Relaxed structures: In0.125Ga0.875Sb/In0.3125Ga0.6875As0.25Sb0.75 on In0.125Al0.875Sb(001)

Each layer is strained to the substrate's lattice, and an alloy is one quasirandom cell.

Bulk In0.125Ga0.875Sb, strained in its (001) plane (In0.125Ga0.875Sb), relaxed in r2SCAN+rVV10:
{"group": "C2", "cell": {"a": 12.42, "b": 12.42, "c": 12.239, "beta": 90.0}, "sites": [["Ga", "4c", 0.1232, 0.375, 0.8732], ["Ga", "4c", 0.1233, 0.375, 0.3769], ["Ga", "4c", 0.1248, 0.623, 0.6228], ["Ga", "4c", 0.125, 0.1268, 0.6236], ["Ga", "4c", 0.125, 0.1272, 0.1272], ["Ga", "4c", 0.1253, 0.6228, 0.1264], ["Ga", "4c", 0.1268, 0.8749, 0.3765], ["In", "4c", 0.1267, 0.8754, 0.8734], ["Sb", "2a", 0, 0.2502, 0], ["Sb", "2a", 0, 0.7397, 0], ["Sb", "2b", 0, 0.2515, 0.5], ["Sb", "2b", 0, 0.7501, 0.5], ["Sb", "4c", 0.0009, 0.4991, 0.2518], ["Sb", "4c", 0.005, 0.005, 0.256], ["Sb", "4c", 0.2447, 0.2459, 0.2582], ["Sb", "4c", 0.2453, 0.505, 0.9933], ["Sb", "4c", 0.2494, 0.4992, 0.4981], ["Sb", "4c", 0.25, 0.7499, 0.2497]]}

Bulk In0.3125Ga0.6875As0.25Sb0.75, strained in its (001) plane (4 As, 11 Ga, 5 In and 12 Sb atoms), relaxed in r2SCAN+rVV10:
32
Lattice="8.7823 0 0 0 8.7823 0 0 0 12.0978" pbc="T T T"
Ga 4.393 4.295 0.585
Ga 4.408 0.064 0.749
Ga 8.776 4.4 0.65
In 8.759 8.773 0.845
As 2.327 0.022 2.118
Sb 2.209 4.376 2.08
Sb 6.569 4.463 2.166
As 6.451 8.713 2.217
In 2.246 2.106 3.697
In 6.545 2.091 3.732
In 2.247 6.684 3.668
Ga 6.518 6.71 3.699
Sb 0.025 2.056 5.348
Sb 8.709 6.734 5.253
Sb 4.451 6.624 5.376
Sb 4.375 2.17 5.472
Ga 4.403 4.417 6.85
In 8.774 4.405 6.834
Ga 0.093 8.778 6.972
Ga 4.309 8.765 6.965
Sb 6.576 0.009 8.387
Sb 2.303 4.396 8.425
Sb 6.482 4.371 8.445
As 2.22 8.781 8.381
Ga 2.238 6.701 9.785
Ga 2.314 2.088 9.86
Ga 6.456 2.163 9.934
Ga 6.557 6.604 9.855
Sb 0.018 6.555 11.246
Sb 8.775 2.228 11.265
Sb 4.383 6.63 11.345
As 4.391 2.127 11.362

A superlattice of the two layers (6 As, 35 Ga, 13 In and 42 Sb atoms), relaxed in r2SCAN:
96
Lattice="8.7823 0 0 0 8.7823 0 0 0 36.5051" pbc="T T T"
Ga 0.001 4.466 0.746
Ga 4.391 4.444 0.842
In 0.002 8.724 0.819
Ga 4.392 8.737 0.869
Sb 2.176 4.435 2.331
Sb 6.611 4.502 2.286
Sb 6.51 8.68 2.405
Sb 2.271 8.758 2.441
Ga 2.204 2.228 3.868
In 6.59 2.231 3.899
Ga 2.204 6.568 3.929
Ga 6.58 6.559 3.937
Sb 0.004 6.583 5.428
Sb 4.389 6.566 5.438
Sb 0.099 2.201 5.474
Sb 4.302 2.214 5.475
Ga 4.374 4.398 6.949
Ga 0.019 8.772 6.947
Ga 4.374 8.773 6.94
Ga 0.02 4.402 6.953
Sb 6.588 0.006 8.436
Sb 2.211 4.399 8.448
Sb 6.574 4.385 8.42
Sb 2.197 8.773 8.463
Ga 2.21 2.208 9.943
Ga 6.573 2.208 9.941
Ga 2.211 6.574 9.933
Ga 6.571 6.574 9.931
Sb 0.002 2.283 11.41
Sb 0.016 6.505 11.386
Sb 4.389 2.187 11.471
Sb 4.373 6.59 11.451
Ga 4.373 4.399 12.95
Ga 0.029 4.407 12.983
In 0.027 8.774 12.99
Ga 4.362 8.768 12.978
Sb 6.573 4.468 14.417
Sb 2.224 4.376 14.522
Sb 6.49 8.69 14.508
Sb 2.289 0.015 14.62
In 6.559 2.211 16.048
Ga 2.236 6.562 16.048
Ga 6.546 6.556 16.032
Ga 2.248 2.219 16.119
Sb 8.773 6.529 17.471
Sb 0.068 2.253 17.616
Sb 4.4 6.57 17.592
Sb 4.348 2.188 17.734
Ga 4.409 4.427 19.133
Ga 8.76 4.439 19.066
Ga 4.397 8.722 19.18
In 8.771 8.73 19.204
Sb 2.176 4.43 20.529
As 2.31 8.744 20.533
Sb 6.6 4.489 20.64
As 6.471 8.672 20.609
In 2.244 2.097 22.057
In 6.546 2.065 22.118
Ga 6.547 6.721 22.147
In 2.215 6.69 22.15
Sb 0.03 2.045 23.725
Sb 8.697 6.739 23.722
Sb 4.367 2.165 23.844
Sb 4.459 6.627 23.789
Ga 4.403 4.408 25.239
In 8.77 4.38 25.237
Ga 0.092 0.016 25.381
Ga 4.308 8.774 25.355
As 2.219 0.009 26.761
Sb 6.574 0.021 26.771
Sb 2.304 4.392 26.814
Sb 6.476 4.363 26.839
Ga 2.314 2.081 28.236
Ga 6.556 6.612 28.229
Ga 2.234 6.713 28.156
Ga 6.452 2.156 28.32
Sb 8.777 2.223 29.633
Sb 0.02 6.562 29.62
As 4.384 2.11 29.724
Sb 4.377 6.648 29.71
Ga 4.381 4.287 30.985
Ga 0.001 4.396 31.103
Ga 4.404 0.072 31.242
In 8.754 8.78 31.322
Sb 2.234 4.358 32.502
Sb 6.536 4.454 32.542
As 2.313 0.047 32.615
As 6.458 8.72 32.712
Ga 6.496 6.646 34.103
In 2.26 6.657 34.079
In 2.248 2.141 34.195
In 6.537 2.148 34.173
Sb 8.697 6.541 35.594
Sb 8.778 2.262 35.808
Sb 4.449 6.601 35.795
Sb 4.4 2.188 35.956
